Relaxed structures: P21/c ZnAs2(100) on Pm-3m SrTiO3(100)

1 cell of ZnAs2(100) on 4 of SrTiO3(100), with [001] along [010]; the film is strained by +2.0% and −2.2% in the plane and +0.2% along its normal. The learned potential PET-MAD placed the film on the substrate, for up to three pairs of terminations. DFT then relaxed up to 6 Å on each side of the interface, with the rest of the substrate held and the rest of the film rigid, and the same atoms of each slab alone.

The interface (48 As, 60 O, 20 Sr, 20 Ti and 24 Zn atoms), relaxed in r2SCAN+rVV10:
172
Lattice="7.804 0 0 0 7.804 0 0 0 60.48" pbc="T T F"
O 1.948 1.948 7.728
O 5.85 1.948 7.728
O 1.948 5.85 7.728
O 5.85 5.85 7.728
Sr 0.004 0.002 7.936
Sr 3.906 0.002 7.936
Sr 0.004 3.904 7.936
Sr 3.906 3.904 7.936
Ti 1.952 1.952 9.629
Ti 5.854 1.952 9.629
Ti 1.952 5.854 9.629
Ti 5.854 5.854 9.629
O 3.901 1.949 9.674
O 7.803 1.949 9.674
O 1.95 3.9 9.673
O 5.852 3.9 9.673
O 3.901 5.851 9.674
O 7.803 5.851 9.674
O 1.95 7.802 9.673
O 5.852 7.802 9.673
O 1.95 1.949 11.639
O 5.852 1.949 11.639
O 1.95 5.851 11.639
O 5.852 5.851 11.639
Sr 0.002 0.001 11.682
Sr 3.904 0.001 11.682
Sr 0.002 3.903 11.682
Sr 3.904 3.903 11.682
O 1.951 0 13.575
O 5.853 0 13.575
O 0 1.951 13.575
Ti 1.951 1.951 13.575
O 3.902 1.951 13.575
Ti 5.853 1.951 13.575
O 1.951 3.902 13.575
O 5.853 3.902 13.575
O 0 5.853 13.575
Ti 1.951 5.853 13.575
O 3.902 5.853 13.575
Ti 5.853 5.853 13.575
Sr 0 0 15.526
Sr 3.902 0 15.526
O 1.951 1.951 15.526
O 5.853 1.951 15.526
Sr 0 3.902 15.526
Sr 3.902 3.902 15.526
O 1.951 5.853 15.526
O 5.853 5.853 15.526
O 1.951 0 17.477
O 5.853 0 17.477
O 0 1.951 17.477
Ti 1.951 1.951 17.477
O 3.902 1.951 17.477
Ti 5.853 1.951 17.477
O 1.951 3.902 17.477
O 5.853 3.902 17.477
O 0 5.853 17.477
Ti 1.951 5.853 17.477
O 3.902 5.853 17.477
Ti 5.853 5.853 17.477
Sr 0 0 19.428
Sr 3.902 0 19.428
O 1.951 1.951 19.428
O 5.853 1.951 19.428
Sr 0 3.902 19.428
Sr 3.902 3.902 19.428
O 1.951 5.853 19.428
O 5.853 5.853 19.428
Ti 1.956 1.943 21.346
O 7.795 1.946 21.262
O 3.893 5.853 21.262
Ti 5.859 5.862 21.346
O 1.945 0.008 21.383
Ti 5.899 1.958 21.385
O 1.94 3.907 21.356
O 5.847 3.897 21.356
Ti 1.997 5.847 21.385
O 5.841 7.796 21.383
O 3.887 1.953 21.476
O 7.789 5.856 21.476
O 1.702 2.01 23.308
O 6.052 1.962 23.34
Sr 0.015 3.919 23.333
Sr 3.917 3.886 23.333
O 2.149 5.841 23.34
O 5.604 5.795 23.308
Sr 0.036 0.017 23.381
Sr 3.938 7.787 23.381
O 3.865 1.975 24.923
O 7.767 5.83 24.924
O 1.973 0.057 25.139
Ti 2.034 1.888 25.12
Ti 5.936 5.917 25.12
O 5.876 7.748 25.14
O 1.955 3.927 25.243
O 5.857 3.878 25.242
Ti 5.893 2.066 25.264
Ti 1.99 5.739 25.265
O 7.8 1.879 25.655
O 3.898 5.926 25.654
Zn 0.433 1.09 27.463
Zn 4.335 6.715 27.462
As 4.703 1.357 27.591
As 0.799 6.448 27.592
As 2.569 2.022 28.631
As 6.469 5.783 28.631
As 6.529 1.739 29.074
As 2.626 6.066 29.073
Zn 2.594 3.908 30.252
Zn 6.508 3.898 30.253
As 2.587 0.286 30.387
As 6.474 7.52 30.388
As 0.648 3.868 31.645
As 4.549 3.934 31.629
Zn 4.529 0.009 31.79
Zn 0.627 7.796 31.754
As 0.648 2 33.21
As 4.485 2.06 33.167
As 0.626 5.772 33.163
As 4.588 5.775 33.208
As 6.47 2.555 34.52
As 2.583 5.256 34.522
Zn 2.575 2.754 34.567
Zn 6.521 5.057 34.565
Zn 6.499 1.156 36.527
Zn 2.551 6.656 36.528
As 2.61 1.352 36.569
As 6.495 6.456 36.574
As 4.59 1.846 37.928
As 0.626 1.899 37.882
As 0.649 5.933 37.931
As 4.486 5.936 37.884
Zn 0.628 3.892 39.323
Zn 4.546 3.909 39.298
As 0.64 0.04 39.451
As 4.526 7.769 39.468
As 2.592 3.936 40.689
As 6.483 3.859 40.704
Zn 6.492 0.008 40.828
Zn 2.576 7.8 40.86
As 2.531 2.06 42.228
As 6.476 5.772 42.224
As 6.498 2 42.272
As 2.634 5.775 42.27
As 4.516 2.555 43.582
Zn 0.621 2.754 43.628
Zn 4.567 5.057 43.627
As 0.628 5.256 43.583
Zn 4.545 1.156 45.589
As 0.656 1.352 45.631
As 4.541 6.456 45.635
Zn 0.597 6.656 45.589
As 6.475 1.899 46.943
As 2.531 5.936 46.946
As 2.636 1.846 46.989
As 6.499 5.933 46.992
Zn 2.595 3.918 48.319
Zn 6.499 3.885 48.348
As 6.482 0.042 48.524
As 2.576 7.766 48.54
As 0.649 3.947 49.728
As 4.54 3.858 49.725
Zn 0.621 0.004 49.918
Zn 4.534 0.01 49.913
As 0.661 2.037 51.286
As 4.5 1.997 51.332
As 0.595 5.814 51.329
As 4.565 5.777 51.275
Zn 6.482 3.088 52.228
Zn 2.581 4.731 52.224
As 2.565 2.38 52.782
As 6.462 5.441 52.78

The strained slab of P21/c ZnAs2(100) alone (48 As and 24 Zn atoms), relaxed in r2SCAN+rVV10:
72
Lattice="7.804 0 0 0 7.804 0 0 0 40.32" pbc="T T F"
As 4.562 1.517 7.431
As 0.657 6.29 7.434
Zn 0.642 0.853 7.975
Zn 4.542 6.952 7.97
As 2.639 1.903 8.889
As 6.452 1.859 8.942
As 2.549 5.944 8.94
As 6.535 5.899 8.887
Zn 2.588 3.902 10.328
Zn 6.502 3.902 10.33
As 2.59 0.048 10.489
As 6.476 7.755 10.489
As 0.642 3.859 11.725
As 4.543 3.942 11.709
Zn 0.628 0.012 11.861
Zn 4.53 7.793 11.897
As 4.484 2.059 13.249
As 0.626 5.772 13.245
As 0.647 1.999 13.292
As 4.587 5.774 13.291
As 6.469 2.554 14.603
Zn 2.574 2.753 14.649
Zn 6.52 5.056 14.648
As 2.582 5.255 14.604
Zn 6.499 1.155 16.609
Zn 2.55 6.655 16.61
As 2.609 1.351 16.652
As 6.495 6.455 16.656
As 4.59 1.845 18.01
As 0.625 1.898 17.964
As 0.648 5.932 18.013
As 4.485 5.935 17.966
Zn 0.627 3.891 19.405
Zn 4.545 3.908 19.38
As 0.639 0.039 19.533
As 4.525 7.769 19.55
As 2.591 3.935 20.771
As 6.483 3.858 20.786
Zn 6.491 0.007 20.91
Zn 2.575 7.799 20.942
As 2.53 2.059 22.311
As 6.476 5.772 22.306
As 6.497 1.999 22.354
As 2.633 5.774 22.352
As 4.515 2.554 23.664
Zn 0.62 2.753 23.71
Zn 4.566 5.056 23.709
As 0.628 5.255 23.665
Zn 4.545 1.155 25.671
As 0.655 1.351 25.713
As 4.54 6.455 25.717
Zn 0.596 6.655 25.671
As 6.475 1.898 27.026
As 2.531 5.935 27.028
As 2.636 1.845 27.072
As 6.498 5.932 27.074
Zn 2.594 3.917 28.401
Zn 6.498 3.884 28.43
As 6.481 0.041 28.606
As 2.575 7.766 28.622
As 0.649 3.946 29.81
As 4.539 3.857 29.807
Zn 0.62 0.003 30.001
Zn 4.533 0.009 29.995
As 0.66 2.036 31.368
As 4.499 1.996 31.414
As 0.594 5.813 31.411
As 4.564 5.776 31.357
Zn 6.482 3.087 32.31
Zn 2.58 4.73 32.306
As 2.564 2.379 32.864
As 6.461 5.44 32.862

The interface (48 As, 60 O, 20 Sr, 20 Ti and 24 Zn atoms), relaxed in r2SCAN+rVV10:
172
Lattice="7.804 0 0 0 7.804 0 0 0 60.48" pbc="T T F"
O 1.989 0.035 7.738
O 5.891 0.035 7.738
O 0.046 1.979 7.744
O 3.948 1.979 7.744
O 1.989 3.937 7.738
O 5.891 3.937 7.738
O 0.046 5.881 7.744
O 3.948 5.881 7.744
Ti 1.89 1.905 7.832
Ti 5.792 1.905 7.832
Ti 1.89 5.806 7.832
Ti 5.792 5.806 7.832
Sr 3.867 3.886 9.572
Sr 7.769 3.886 9.572
Sr 3.867 7.787 9.572
Sr 7.769 7.787 9.572
O 1.97 1.957 9.672
O 5.872 1.957 9.672
O 1.97 5.859 9.672
O 5.872 5.859 9.672
O 1.979 0.001 11.623
O 5.881 0.001 11.623
Ti 1.908 1.948 11.64
Ti 5.81 1.948 11.64
O 0.022 1.952 11.622
O 3.924 1.952 11.622
O 1.979 3.902 11.623
O 5.881 3.902 11.623
Ti 1.908 5.85 11.64
Ti 5.81 5.85 11.64
O 0.022 5.854 11.622
O 3.924 5.854 11.622
Sr 0 0 13.562
Sr 3.902 0 13.562
O 1.951 1.951 13.562
O 5.853 1.951 13.562
Sr 0 3.902 13.562
Sr 3.902 3.902 13.562
O 1.951 5.853 13.562
O 5.853 5.853 13.562
O 1.951 0 15.513
O 5.853 0 15.513
O 0 1.951 15.513
Ti 1.951 1.951 15.513
O 3.902 1.951 15.513
Ti 5.853 1.951 15.513
O 1.951 3.902 15.513
O 5.853 3.902 15.513
O 0 5.853 15.513
Ti 1.951 5.853 15.513
O 3.902 5.853 15.513
Ti 5.853 5.853 15.513
Sr 0 0 17.464
Sr 3.902 0 17.464
O 1.951 1.951 17.464
O 5.853 1.951 17.464
Sr 0 3.902 17.464
Sr 3.902 3.902 17.464
O 1.951 5.853 17.464
O 5.853 5.853 17.464
O 1.951 0 19.415
O 5.853 0 19.415
O 0 1.951 19.415
Ti 1.951 1.951 19.415
O 3.902 1.951 19.415
Ti 5.853 1.951 19.415
O 1.951 3.902 19.415
O 5.853 3.902 19.415
O 0 5.853 19.415
Ti 1.951 5.853 19.415
O 3.902 5.853 19.415
Ti 5.853 5.853 19.415
Sr 3.914 0.014 21.325
Sr 7.792 0.015 21.324
O 5.853 1.859 21.327
O 1.951 2.043 21.327
Sr 0.012 3.887 21.325
Sr 3.89 3.886 21.324
O 1.951 5.79 21.397
O 5.854 5.916 21.397
O 1.944 0.008 23.117
O 5.846 3.894 23.116
Ti 1.953 1.943 23.331
O 3.902 1.944 23.255
O 0 1.958 23.256
Ti 5.855 1.956 23.332
O 0 5.846 23.414
Ti 5.855 5.8 23.35
Ti 1.954 5.904 23.35
O 3.902 5.861 23.413
O 1.957 3.945 23.462
O 5.859 7.762 23.462
Sr 0.01 0.095 25.101
Sr 3.902 0.094 25.106
Sr -0.001 3.806 25.106
Sr 3.911 3.805 25.102
O 1.951 1.77 25.166
O 5.852 2.133 25.166
O 5.851 5.406 25.363
O 1.951 6.3 25.364
Zn 5.861 5.206 27.355
Zn 1.959 6.499 27.356
As 1.979 4.114 27.659
As 5.886 7.592 27.658
As 7.666 3.952 28.811
As 3.769 7.75 28.809
As 4.068 3.99 28.857
As 0.171 7.713 28.858
Zn 0.022 1.95 30.264
Zn 3.911 1.948 30.262
As -0.001 5.811 30.383
As 3.918 5.894 30.382
As 5.866 1.958 31.635
As 1.966 1.936 31.651
Zn 1.958 5.829 31.756
Zn 5.86 5.872 31.793
As 1.964 0.045 33.211
As 5.801 0.105 33.168
As 1.942 3.818 33.163
As 5.903 3.821 33.209
As 7.785 0.601 34.521
As 3.898 3.302 34.523
Zn 3.89 0.8 34.568
Zn 0.033 3.102 34.566
Zn 3.866 4.702 36.528
Zn 0.011 7.005 36.528
As 0.007 4.502 36.575
As 3.925 7.202 36.57
As 1.964 3.978 37.932
As 5.801 3.981 37.885
As 1.941 7.748 37.883
As 5.906 7.695 37.929
Zn 1.943 1.938 39.324
Zn 5.862 1.954 39.299
As 5.841 5.815 39.468
As 1.956 5.889 39.452
As 7.799 1.905 40.705
As 3.908 1.982 40.689
Zn 0.003 5.857 40.829
Zn 3.891 5.845 40.861
As 3.846 0.105 42.229
As 7.792 3.818 42.225
As 0.009 0.045 42.272
As 3.949 3.821 42.27
As 5.831 0.601 43.583
Zn 1.936 0.8 43.629
Zn 5.882 3.102 43.628
As 1.944 3.302 43.584
As 5.857 4.502 45.636
Zn 1.912 4.702 45.59
Zn 5.861 7.005 45.589
As 1.971 7.202 45.632
As 3.847 3.981 46.946
As 7.791 7.748 46.944
As 0.01 3.978 46.993
As 3.952 7.695 46.99
Zn 0.01 1.93 48.349
Zn 3.91 1.964 48.319
As 3.891 5.812 48.541
As 7.798 5.891 48.525
As 5.855 1.904 49.726
As 1.965 1.993 49.729
Zn 1.936 5.854 49.919
Zn 5.849 5.86 49.913
As 5.815 0.043 51.333
As 1.976 0.083 51.287
As 5.88 3.822 51.276
As 1.91 3.86 51.33
Zn 7.798 1.133 52.229
Zn 3.896 2.777 52.225
As 3.88 0.425 52.783
As 7.777 3.486 52.781
